Relaxed surfaces of Be2CdSe3 (Cmc21)

Miller indices refer to the conventional cell with roughly a = 11.6 Å, b = 6.7 Å, c = 6.3 Å. A slab's termination, or an adsorbate's site, needn't be the most stable one. Unless it was free, the lattice is the bulk crystal's, which may come from another functional.

A (110) slab (8 Be, 4 Cd and 12 Se atoms), relaxed in r2SCAN:
24
Lattice="6.2906 0 0 0 6.695 0 0 0 24.0832" pbc="T T F"
Se 2.197 0.181 7.121
Se 5.83 2.73 7.297
Be 0.225 0.739 7.725
Cd 3.312 2.422 7.679
Se 5.347 5.976 8.855
Be 3.061 6.116 9.011
Be 6.253 3.909 9.135
Se 2.215 4.071 9.406
Se 2.553 0.709 10.817
Cd 6.197 0.57 11.03
Be 3.095 2.883 11.1
Se 5.356 3.079 11.053
Se 2.211 3.589 13.031
Be 6.24 3.786 12.983
Cd 3.052 6.099 13.053
Se 5.699 5.96 13.266
Se 5.361 2.598 14.677
Be 3.108 2.759 14.949
Be 6.206 0.552 15.072
Se 2.202 0.692 15.229
Cd 0.166 4.246 16.404
Be 3.37 5.93 16.358
Se 2.685 3.939 16.786
Se 5.342 6.488 16.962

A (100) slab (8 Be, 4 Cd and 12 Se atoms), relaxed in r2SCAN:
24
Lattice="6.2906 0 0 0 6.7016 0 0 0 24.5774" pbc="T T F"
Se 5.341 2.359 7.106
Se 2.196 4.343 7.106
Be 3.347 2.691 7.821
Be 0.201 4.011 7.821
Cd 6.21 1.21 9.297
Cd 3.065 5.491 9.297
Se 2.573 1.407 9.41
Se 5.719 5.295 9.41
Be 3.115 2.282 11.421
Be 6.261 4.419 11.421
Se 5.375 2.359 11.562
Se 2.23 4.342 11.562
Se 2.23 0.991 13.015
Se 5.375 5.71 13.015
Be 6.261 1.068 13.156
Be 3.115 5.633 13.156
Se 5.719 1.944 15.167
Se 2.573 4.758 15.167
Cd 3.065 2.141 15.28
Cd 6.21 4.561 15.28
Be 0.201 0.66 16.756
Be 3.347 6.041 16.756
Se 2.196 0.992 17.471
Se 5.341 5.71 17.471

A (310) slab (16 Be, 8 Cd and 24 Se atoms), relaxed in r2SCAN:
48
Lattice="6.2906 0 0 0 11.6037 0 0 0 25.8678" pbc="T T F"
Se 2.751 7.055 7.028
Se 2.259 2.63 7.107
Se 2.253 10.641 7.546
Cd 0.335 6.851 7.759
Be 0.308 2.717 7.867
Be 0.2 10.704 7.999
Se 5.367 0.946 8.153
Be 3.026 0.962 8.344
Cd 3.03 4.792 8.362
Be 3.046 8.759 8.425
Se 5.696 4.549 8.622
Se 5.36 8.959 8.638
Se 2.21 8.432 10.526
Se 2.568 1.208 10.553
Cd 6.226 1.007 10.726
Be 6.253 8.611 10.699
Be 6.259 4.81 10.806
Se 2.221 4.833 10.953
Se 5.351 6.734 11.519
Be 3.088 6.751 11.707
Be 3.091 2.966 11.831
Cd 3.052 10.559 11.839
Se 5.35 3.139 11.991
Se 5.694 10.354 11.988
Se 2.204 2.629 13.877
Se 2.549 7.017 13.88
Be 6.237 2.801 14.037
Cd 6.198 6.812 14.029
Be 6.233 10.62 14.16
Se 2.205 10.637 14.349
Se 5.367 0.934 14.915
Be 3.114 0.957 15.062
Cd 3.08 4.761 15.142
Be 3.108 8.761 15.169
Se 5.713 4.56 15.315
Se 5.355 8.939 15.342
Se 2.551 1.218 17.246
Se 2.215 8.412 17.23
Be 6.191 8.612 17.443
Cd 6.175 0.975 17.506
Be 6.171 4.805 17.524
Se 2.221 4.822 17.715
Be 3.345 6.668 17.869
Be 3.453 3.051 18.001
Cd 3.48 10.52 18.109
Se 5.398 6.73 18.322
Se 5.405 3.138 18.761
Se 5.896 10.317 18.84

A (010) slab (16 Be, 8 Cd and 24 Se atoms), relaxed in r2SCAN:
48
Lattice="6.2906 0 0 0 11.5922 0 0 0 25.8212" pbc="T T F"
Se 5.398 2.226 7.089
Se 5.398 9.366 7.089
Se 5.885 5.796 7.436
Be 3.454 1.947 7.824
Cd 3.394 5.796 7.85
Be 3.454 9.645 7.824
Se 2.548 0 8.15
Cd 6.147 0 8.238
Be 6.185 3.818 8.421
Be 6.185 7.774 8.421
Se 2.218 3.581 8.577
Se 2.218 8.011 8.577
Se 5.359 3.608 10.533
Se 5.359 7.984 10.533
Be 3.11 3.791 10.653
Be 3.11 7.802 10.653
Cd 3.076 0 10.807
Se 5.716 0 10.923
Se 2.565 5.796 11.499
Cd 6.217 5.796 11.713
Be 6.23 1.99 11.819
Be 6.23 9.603 11.819
Se 2.197 2.202 11.945
Se 2.197 9.39 11.945
Se 5.343 2.202 13.876
Se 5.343 9.39 13.876
Be 3.085 1.99 14.003
Be 3.085 9.603 14.003
Cd 3.071 5.796 14.109
Se 5.71 5.796 14.323
Se 2.571 0 14.898
Cd 6.222 0 15.015
Be 6.255 3.791 15.168
Be 6.255 7.802 15.168
Se 2.213 3.608 15.288
Se 2.213 7.984 15.288
Se 5.363 3.581 17.245
Se 5.363 8.011 17.245
Be 3.04 3.818 17.4
Be 3.04 7.774 17.4
Cd 3.001 0 17.583
Se 5.693 0 17.672
Be 0.309 1.947 17.997
Cd 0.249 5.796 17.971
Be 0.309 9.645 17.997
Se 2.74 5.796 18.386
Se 2.253 2.226 18.732
Se 2.253 9.366 18.732
